Relaxed point defects in PdTe2Rb2 (Immm)

Each is one defect in a periodic cell, named by the atoms that it adds and removes. Nearby atoms may have rearranged, and its site needn't be the most stable one. Unless it was free, the lattice is the bulk crystal's, which may come from another functional.

One interstitial H atom (HPd10Rb20Te20, charge +1), loosely relaxed in r2SCAN+rVV10:
51
Lattice="5.3052 4.042 10.0705 -10.6103 0 8.0564 -5.3052 -12.126 2.0141" pbc="T T T"
Te -5.268 -5.817 4.038
Rb -2.084 -4.068 4.048
Te -5.303 -2.354 4.034
Pd -0.017 -0.02 4.012
Te -5.335 -10.342 4.121
Te 0.031 -1.739 6.015
Rb -7.329 0.02 5.999
Te 0.017 1.724 6.005
Rb -7.426 -8.008 6.108
Rb -3.132 -8.008 6.09
Pd -5.285 -4.085 6.053
Rb -3.196 -0.013 6.073
Rb -2.104 -4.022 8.046
Te -5.309 -2.332 8.05
Pd 0.028 -0.015 8.035
Pd -10.595 -8.076 8.068
Te -5.26 -5.795 8.098
Rb -8.475 -4.099 8.07
Rb -13.774 -8.051 10.041
Te 0.026 -6.351 10.047
Te 0.02 -1.75 10.046
Te -10.603 -9.817 10.085
Rb -7.384 -8.096 10.102
Rb -3.204 -8.113 10.079
Te -10.582 -6.354 10.088
Pd -5.273 -4.047 10.092
Te -10.62 -1.776 10.065
Rb -7.374 -0.038 10.077
Rb -3.192 -0.014 10.064
Rb 3.214 -0.034 10.085
Te 0.015 1.7 10.06
Pd -10.587 -8.091 12.097
Pd -0.033 -8.065 12.078
Te -5.229 -5.784 12.116
Rb -8.454 -4.083 12.082
Rb -2.095 -3.965 12.074
Te -5.3 -2.299 12.092
Pd 0.02 -0.038 12.081
Te -5.292 2.291 12.102
H -1.041 -6.985 12.806
Rb -7.377 -8.097 14.093
Te -10.558 -6.352 14.108
Pd -5.272 -4.033 14.111
Rb -7.378 -0.001 14.12
Rb -3.177 -0.032 14.094
Rb -3.266 -8.17 14.179
Pd -10.568 -8.096 16.11
Te -5.271 -5.77 16.125
Rb -8.46 -4.043 16.086
Te -5.307 -2.287 16.116
Te -5.243 2.334 16.143

One interstitial H atom (HPd10Rb20Te20, charge -1), loosely relaxed in r2SCAN+rVV10:
51
Lattice="5.3052 4.042 10.0705 -10.6103 0 8.0564 -5.3052 -12.126 2.0141" pbc="T T T"
Pd -5.315 -12.068 2.068
Rb -2.045 -4.073 3.989
Te -5.287 -2.28 4.047
Te -5.319 -10.32 4.073
Te -5.238 -5.769 4.057
Pd -0.026 0.057 4.072
Rb -3.147 -8.158 6.086
Rb -7.438 -8.06 6.087
Pd -5.254 -4.017 6.058
Te -0.073 -1.73 6.057
Rb -7.415 0.041 6.072
Rb -3.232 0.032 6.072
Rb -8.399 -3.825 7.932
Pd -10.637 -8.038 7.976
Te -5.303 -5.782 8.047
Rb -2.082 -4.064 8.046
Te -5.358 -10.341 8.113
Te -5.222 -2.282 8.087
Pd -0.085 0.014 8.08
Te -10.64 -5.951 9.551
Rb 3.049 0.229 9.934
Te -10.635 -9.781 10.041
Rb -3.219 -8.044 10.077
Rb -13.677 -7.947 10.103
Rb -7.606 -7.93 10.118
Te 0.002 -6.269 10.129
Pd -5.305 -4.06 10.069
Te -10.589 -1.683 10.116
Te -0.049 -1.712 10.101
Rb -7.387 0.123 10.107
Rb -3.298 0.087 10.115
Te -0.127 1.775 10.076
H -10.669 -7.225 11.277
Rb -8.561 -4.101 12.046
Te -5.337 -5.81 12.084
Rb -2.139 -4.014 12.121
Te -5.357 -2.307 12.065
Pd -0.021 0.029 12.105
Pd -10.65 -8.412 12.305
Te -5.31 2.064 12.451
Rb -3.208 -8.065 14.105
Te -10.629 -6.39 14.099
Pd -5.339 -4.046 14.089
Rb -7.5 -8.14 14.158
Rb -7.517 -0.101 14.175
Rb -3.128 -0.113 14.174
Te -5.32 -5.803 16.103
Rb -8.53 -4.057 16.108
Te -5.331 -2.277 16.065
Pd -10.623 -8.051 16.201
Te -5.32 2.37 16.172

One interstitial H atom (HPd10Rb20Te20, atomic moments summing to 0.7 μB), loosely relaxed in r2SCAN+rVV10:
51
Lattice="5.3052 4.042 10.0705 -10.6103 0 8.0564 -5.3052 -12.126 2.0141" pbc="T T T"
Te -5.288 -10.423 4.076
Te -5.288 -5.807 4.063
Rb -2.116 -4.117 4.073
Te -5.295 -2.321 4.069
Pd 0.024 -0.013 4.098
Rb -7.358 -8.114 6.075
Rb -3.177 -8.12 6.063
Pd -5.313 -4.066 6.077
Te 0.032 -1.74 6.077
Rb -7.452 0.035 6.055
Rb -3.179 -0.005 6.059
Te 0.029 1.743 6.089
Rb -2.192 -3.876 7.963
Pd -10.574 -8.108 8.061
Te -5.28 -5.797 8.098
Rb -8.513 -4.045 8.08
Te -5.364 -2.305 8.069
Pd 0.032 -0.011 8.093
Pd -10.59 -0.163 8.233
Te 0.012 -6.103 9.63
Te -10.605 -9.851 10.076
Rb -13.799 -8.13 10.068
Rb -7.391 -8.092 10.109
Rb -3.113 -8.072 10.101
Te -10.605 -6.366 10.071
Pd -5.278 -4.049 10.093
Te 0.055 -1.747 10.105
Rb -7.418 -0.044 10.111
Rb -3.166 -0.027 10.071
Rb 3.25 0.031 10.092
Te 0.027 1.727 10.101
Te -10.58 -1.88 10.28
H 0.223 -6.89 11.306
Pd -10.598 -8.112 12.082
Te -5.224 -5.798 12.108
Rb -8.423 -4.137 12.12
Rb -2.054 -4.062 12.09
Te -5.264 -2.314 12.102
Pd 0.034 -0.011 12.121
Te -5.263 2.255 12.075
Rb -7.381 -8.096 14.125
Rb -3.156 -8.145 14.148
Te -10.593 -6.356 14.079
Pd -5.238 -4.055 14.114
Rb -7.363 0.002 14.124
Rb -3.172 -0.016 14.112
Rb -8.369 -3.896 16.015
Pd -10.581 -8.115 16.058
Te -5.269 -5.799 16.124
Te -5.21 -2.312 16.126
Te -5.267 2.302 16.118
